Relaxed surfaces of Gd2Ni2O5 (P4/mmm)

Miller indices refer to the conventional cell with roughly a = 3.8 Å, c = 7.0 Å. A slab's termination, or an adsorbate's site, needn't be the most stable one. Unless it was free, the lattice is the bulk crystal's, which may come from another functional.

A (102) slab (16 Gd, 16 Ni and 40 O atoms), relaxed in r2SCAN+U with the first 30 atoms held:
72
Lattice="7.7585 0 0 0 10.3851 0 0 0 25.6947" pbc="T T F"
O 0 9.315 11.374
O 3.879 9.315 11.374
Ni 1.94 9.362 11.426
Ni 5.819 9.362 11.426
Gd 0 1.691 11.558
Gd 3.879 1.691 11.558
Gd 0 6.883 11.558
Gd 3.879 6.883 11.558
Ni 1.94 4.405 11.69
Ni 5.819 4.405 11.69
O 0 4.451 11.742
O 3.879 4.451 11.742
O 1.94 7.866 12.663
O 5.819 7.866 12.663
O 1.94 0.242 12.847
O 5.819 0.242 12.847
O 1.94 3.002 13.032
O 5.819 3.002 13.032
O 0 6.417 13.952
O 3.879 6.417 13.952
Ni 1.94 6.464 14.004
Ni 5.819 6.464 14.004
Gd 0 3.985 14.137
Gd 3.879 3.985 14.137
Gd 0 9.178 14.137
Gd 3.879 9.178 14.137
Ni 1.94 1.507 14.269
Ni 5.819 1.507 14.269
O 0 1.553 14.321
O 3.879 1.553 14.321
O 1.939 4.933 7.991
O 1.938 8.777 8.021
O 5.817 4.131 8.314
Ni 1.939 6.891 8.619
Ni 5.818 2.217 8.733
O 7.709 1.575 8.848
Ni 1.94 1.826 8.843
O 3.928 1.573 8.854
Ni 5.819 7.124 9.017
Gd 0.186 9.624 8.981
Gd 3.688 9.62 8.983
Gd 0.121 4.581 9.136
Gd 3.759 4.584 9.136
O 3.908 6.979 9.062
O 7.729 6.976 9.065
O 5.819 9.092 9.264
O 1.937 0.36 10.094
O 1.937 3.09 10.263
O 1.941 6.002 10.542
O 5.818 5.981 10.613
O 5.82 2.437 10.655
O 1.941 8.431 15.04
O 1.939 4.888 15.082
O 5.82 4.866 15.153
O 5.817 7.778 15.431
O 5.816 0.124 15.601
O 1.939 1.777 16.43
O 0.029 3.889 16.632
O 3.85 3.892 16.63
Gd 4.001 6.287 16.559
Gd 7.639 6.284 16.559
Gd 4.066 1.244 16.714
Gd 7.568 1.248 16.711
Ni 1.939 3.745 16.678
O 0.049 9.296 16.84
O 3.83 9.293 16.846
Ni 5.82 9.043 16.852
Ni 1.939 8.651 16.962
Ni 5.818 3.977 17.075
O 1.937 6.737 17.38
O 5.817 2.092 17.674
O 5.818 5.936 17.703

A (102) slab (16 Gd, 16 Ni and 40 O atoms, net moment 2 μB), relaxed in r2SCAN+U with the first 30 atoms held:
72
Lattice="7.7585 0 0 0 10.3851 0 0 0 25.5102" pbc="T T F"
O 0 1.828 11.374
O 3.879 1.828 11.374
Ni 1.94 1.875 11.426
Ni 5.819 1.875 11.426
Gd 0 4.589 11.558
Gd 3.879 4.589 11.558
Gd 0 9.781 11.558
Gd 3.879 9.781 11.558
O 0 7.349 11.742
Ni 1.94 7.303 11.69
O 3.879 7.349 11.742
Ni 5.819 7.303 11.69
O 1.94 0.379 12.663
O 5.819 0.379 12.663
O 1.94 3.14 12.847
O 5.819 3.14 12.847
O 1.94 5.9 13.032
O 5.819 5.9 13.032
O 0 9.315 13.952
O 3.879 9.315 13.952
Ni 1.94 9.362 14.004
Ni 5.819 9.362 14.004
Gd 0 1.691 14.137
Gd 3.879 1.691 14.137
Gd 0 6.883 14.137
Gd 3.879 6.883 14.137
Ni 1.94 4.405 14.269
Ni 5.819 4.405 14.269
O 0 4.451 14.321
O 3.879 4.451 14.321
O 5.822 7.791 8.128
O 5.812 1.25 8.203
O 1.935 7.97 8.201
O 2.012 1.23 8.408
O 3.878 4.382 8.64
Ni 5.812 9.733 8.651
Ni 1.964 9.802 8.834
Gd 3.972 2.123 8.947
Ni 1.953 4.766 8.91
Ni 5.811 4.794 8.892
Gd 7.744 1.981 9.025
O 0.003 5.15 8.979
Gd 7.744 7.427 9.098
O 0.079 9.976 9.148
Gd 3.89 7.403 9.191
O 3.825 9.804 9.168
O 6.011 3.305 10.116
O 1.666 3.382 10.204
O 2.318 5.918 10.386
O 5.497 5.864 10.441
O 5.839 8.947 10.619
O 1.922 8.952 10.682
O 1.933 7.828 15.339
O 5.82 7.815 15.275
O 1.942 2.633 15.503
O 5.826 2.603 15.483
O 0.004 1.01 16.303
O 3.882 1.021 16.305
Ni 5.822 1.047 16.621
Ni 1.942 1.067 16.628
Gd 0.002 4.046 16.618
Gd 3.867 4.04 16.618
O 7.752 6.542 16.578
O 3.882 6.556 16.584
Gd 0.048 9.077 16.578
Gd 3.846 9.077 16.577
Ni 1.939 6.456 16.735
Ni 5.817 6.469 16.732
O 1.939 4.689 17.45
O 5.814 4.685 17.419
O 5.822 9.686 17.401
O 1.945 9.734 17.49

A (103) slab (24 Gd, 24 Ni and 60 O atoms), relaxed in r2SCAN+U with the first 44 atoms held:
108
Lattice="7.7585 0 0 3.8793 13.5312 0 0 0 28.5267" pbc="T T F"
O 3.879 11.042 11.931
O 7.759 11.042 11.931
Ni 5.819 11.078 11.991
Ni 9.698 11.078 11.991
O 1.94 4.528 12.355
O 5.819 4.528 12.355
Gd 3.879 0.186 12.638
Gd 7.759 0.186 12.638
O 5.819 9.374 12.92
O 9.698 9.374 12.92
Ni 1.94 2.825 13.285
Ni 5.819 2.825 13.285
O 3.879 2.86 13.345
O 7.759 2.86 13.345
Gd 3.879 5.283 13.627
Gd 7.759 5.283 13.627
O 5.819 12.049 13.627
O 9.698 12.049 13.627
O 3.879 7.706 13.91
O 7.759 7.706 13.91
Ni 5.819 7.741 13.97
Ni 9.698 7.741 13.97
O 1.94 1.192 14.334
O 5.819 1.192 14.334
Gd 3.879 10.38 14.617
Gd 7.759 10.38 14.617
O 1.94 6.037 14.899
O 5.819 6.037 14.899
Ni 5.819 13.019 15.264
Ni 9.698 13.019 15.264
O 3.879 13.055 15.324
O 7.759 13.055 15.324
Gd 3.879 1.946 15.606
Gd 7.759 1.946 15.606
O 5.819 8.712 15.606
O 9.698 8.712 15.606
Ni 1.94 4.405 15.949
O 3.879 4.369 15.889
Ni 5.819 4.405 15.949
O 7.759 4.369 15.889
O 5.819 11.387 16.314
O 9.698 11.387 16.314
Gd 3.879 7.044 16.596
Gd 7.759 7.044 16.596
O 5.834 7.715 7.793
O 9.699 11.184 8.724
O 5.84 11.201 8.826
Gd 4.211 6.798 8.898
Gd 7.488 6.809 8.888
Ni 9.71 9.209 8.923
O 9.734 7.111 8.967
Ni 5.84 9.303 8.982
O 5.849 5.188 9.392
O 7.888 9.129 9.5
O 3.772 9.219 9.523
Gd 7.808 11.771 9.638
O 1.944 4.136 9.698
Gd 3.854 11.704 9.712
O 3.877 0.515 9.813
O 7.768 1.265 9.891
Ni 1.951 0.832 9.958
Ni 5.817 0.876 9.976
O 5.803 7.866 10.482
Ni 1.94 5.827 10.748
Gd 7.968 3.29 10.8
Gd 3.77 3.428 10.94
O 5.566 12.879 11.144
O 9.928 12.879 11.116
Ni 5.846 6.023 11.182
O 3.809 6.21 11.226
O 7.864 6.309 11.224
O 5.559 2.06 11.447
O 2.118 1.958 11.529
Gd 7.669 8.64 11.749
Gd 3.971 8.639 11.757
O 1.938 2.627 16.654
O 5.822 2.627 16.728
O 1.938 6.043 17.343
Ni 5.816 9.631 17.253
Ni 9.696 9.664 17.314
O 3.836 9.289 17.365
O 7.799 9.293 17.362
O 5.833 5.418 17.551
Gd 3.918 12.477 17.758
Gd 7.721 12.476 17.759
O 3.874 1.387 17.968
O 7.765 1.385 17.971
O 5.817 7.945 18.333
Ni 1.941 1.487 18.356
Gd 4.037 3.834 18.401
Gd 7.607 3.828 18.399
Ni 5.819 1.415 18.456
O 9.698 12.954 18.755
O 5.82 13.086 18.769
O 1.94 3.772 19.254
Ni 1.939 5.797 19.269
Ni 5.824 6.245 19.266
O 3.848 6.305 19.277
O 7.796 6.321 19.293
O 5.82 3.204 19.457
Gd 7.558 8.808 19.648
O 9.699 9.343 19.617
O 3.957 11.168 19.614
O 7.683 11.171 19.618
Gd 4.079 8.805 19.65
Ni 9.699 11.272 19.742
Ni 5.819 11.379 20.026
O 5.817 9.498 20.766

A (111) slab (20 Gd, 20 Ni and 50 O atoms), relaxed in r2SCAN+U with the first 38 atoms held:
90
Lattice="5.4861 0 0 0 14.8567 0 0 0 29.5313" pbc="T T F"
Gd 0 1.182 12.216
Gd 2.743 8.61 12.216
Ni 2.743 2.621 12.788
Ni 0 10.049 12.788
O 1.372 6.729 12.945
O 4.115 6.729 12.945
O 1.372 14.158 12.945
O 4.115 14.158 12.945
Gd 0 4.39 13.491
O 2.743 4.39 13.491
O 0 11.818 13.491
Gd 2.743 11.818 13.491
O 1.372 2.05 14.037
O 4.115 2.05 14.037
O 1.372 9.478 14.037
O 4.115 9.478 14.037
Ni 2.743 6.158 14.194
Ni 0 13.586 14.194
Gd 2.743 0.169 14.766
Gd 0 7.597 14.766
Ni 0 1.608 15.338
Ni 2.743 9.037 15.338
O 1.372 5.716 15.494
O 4.115 5.716 15.494
O 1.372 13.145 15.494
O 4.115 13.145 15.494
O 0 3.377 16.04
Gd 2.743 3.377 16.04
Gd 0 10.805 16.04
O 2.743 10.805 16.04
O 1.372 1.037 16.586
O 4.115 1.037 16.586
O 1.372 8.465 16.586
O 4.115 8.465 16.586
Ni 0 5.145 16.743
Ni 2.743 12.574 16.743
Gd 2.743 6.584 17.315
Gd 0 14.013 17.315
O 3.558 6.321 7.924
Ni 3.107 4.526 8.068
O 1.016 8.305 8.21
O 4.35 3.226 8.465
Gd 0.123 6.297 8.773
Ni 2.688 7.716 8.947
O 1.576 4.469 9.176
Gd 5.358 9.732 9.422
O 0.728 11.754 9.387
Gd 3.295 1.499 9.456
Ni 0.012 3.557 10.1
O 4.26 7.947 10.198
Ni 2.347 11.129 10.282
O 4.389 14.713 10.382
O 1.683 7.05 10.467
O 1.57 0.87 10.586
O 4.834 5.299 10.747
O 3.944 2.663 11.198
Gd 2.623 5.141 11.22
O 1.199 9.822 11.222
Gd 5.46 12.827 11.211
O 3.984 10.616 11.354
O 2.311 12.558 11.445
Ni 5.476 6.995 11.543
Ni 2.726 14.456 11.534
O 1.044 3.421 11.795
O 3.787 4.344 17.736
Ni 2.734 0.771 17.989
Ni 5.47 8.166 17.996
O 5.058 10.064 18.085
O 1.246 12.007 18.182
Gd 5.367 2.624 18.311
O 1.201 5.1 18.332
Gd 2.719 9.792 18.322
O 3.947 12.797 18.306
O 2.09 2.467 18.787
O 4.31 6.897 18.946
O 4.426 0.714 19.065
O 1.645 7.908 19.149
Ni 5.097 11.494 19.249
O 1.52 14.675 19.337
Ni 2.757 4.208 19.43
Gd 0.549 6.263 20.075
O 3.476 10.865 20.143
Gd 2.622 12.887 20.109
O 4.32 3.297 20.354
Ni 5.433 0.052 20.586
Gd 2.868 1.463 20.757
O 1.608 4.545 21.065
O 3.763 14.314 21.323
Ni 0.366 3.245 21.46
O 0.816 1.449 21.607

A (201) slab (24 Gd, 24 Ni and 60 O atoms), relaxed in r2SCAN+U with the first 38 atoms held:
108
Lattice="7.7585 0 0 3.8793 14.3413 0 0 0 26.5839" pbc="T T F"
Gd 3.879 1.224 11.425
Gd 7.759 1.224 11.425
O 1.94 2.648 11.825
O 5.819 2.648 11.825
O 3.879 9.819 11.825
O 7.759 9.819 11.825
Ni 5.819 9.886 11.844
Ni 9.698 9.886 11.844
Gd 3.879 4.547 12.358
Gd 7.759 4.547 12.358
O 5.819 11.718 12.358
O 9.698 11.718 12.358
O 1.94 6.447 12.892
O 5.819 6.447 12.892
O 3.879 13.617 12.892
Ni 5.819 13.55 12.873
O 7.759 13.617 12.892
Ni 9.698 13.55 12.873
Gd 3.879 7.87 13.292
Gd 7.759 7.87 13.292
O 3.879 2.123 13.692
O 7.759 2.123 13.692
Ni 1.94 2.191 13.711
Ni 5.819 2.191 13.711
O 5.819 9.294 13.692
O 9.698 9.294 13.692
O 1.94 4.023 14.226
O 5.819 4.023 14.226
Gd 3.879 11.193 14.226
Gd 7.759 11.193 14.226
Ni 1.94 5.855 14.74
Ni 5.819 5.855 14.74
O 3.879 5.922 14.759
O 7.759 5.922 14.759
O 5.819 13.093 14.759
O 9.698 13.093 14.759
Gd 3.879 0.175 15.159
Gd 7.759 0.175 15.159
Gd 7.69 2.417 7.709
O 3.86 10.22 7.802
O 1.565 3.821 7.968
O 6.065 3.932 8.02
Ni 5.68 10.804 8.284
Ni 9.795 10.774 8.303
O 7.742 10.797 8.485
O 7.745 0.4 8.581
Gd 4.101 5.275 8.813
O 2.204 6.798 8.778
O 5.797 6.928 8.81
Gd 7.844 5.386 8.983
Ni 5.755 14.188 9.095
Ni 9.748 14.162 9.101
Gd 3.861 8.551 9.21
O 5.601 12.314 9.405
O 9.893 12.285 9.427
O 7.755 14.302 9.355
Gd 7.697 8.787 9.501
O 7.752 2.859 9.83
Ni 1.948 3.234 9.907
Ni 5.823 3.217 9.943
O 9.757 9.515 9.877
O 5.709 9.601 9.887
O 3.884 3.519 10.158
Gd 7.741 12.208 10.439
O 1.471 4.914 10.702
O 6.285 4.938 10.652
O 3.92 6.478 10.927
Ni 1.982 6.747 10.868
Ni 5.854 6.778 10.905
Gd 3.879 12.113 10.912
O 1.839 0.005 11.04
O 5.919 0.008 11.041
O 7.796 7.118 11.031
O 1.839 1.394 15.544
O 5.919 1.391 15.543
O 3.916 8.623 15.553
Gd 7.759 3.628 15.672
Ni 5.861 8.993 15.716
Ni 9.732 8.963 15.68
O 7.799 9.264 15.657
O 5.35 10.826 15.882
O 10.165 10.803 15.931
Gd 3.863 3.532 16.145
O 7.763 12.222 16.426
Ni 9.702 12.524 16.641
O 1.83 6.141 16.698
O 5.878 6.225 16.707
Ni 5.827 12.506 16.676
O 3.872 12.882 16.754
Gd 3.82 6.953 17.082
O 3.876 1.439 17.229
O 1.722 3.427 17.179
O 6.015 3.455 17.157
Gd 7.741 7.19 17.375
Ni 1.876 1.553 17.489
Ni 5.869 1.578 17.483
Gd 3.963 10.354 17.601
O 9.672 8.815 17.775
O 6.08 8.941 17.806
Gd 7.975 10.466 17.771
O 7.746 0.999 18.003
O 3.864 4.943 18.099
Ni 1.802 4.937 18.3
Ni 5.917 4.966 18.282
O 9.945 11.809 18.565
O 5.446 11.919 18.616
O 7.74 5.521 18.782
Gd 3.813 13.323 18.875
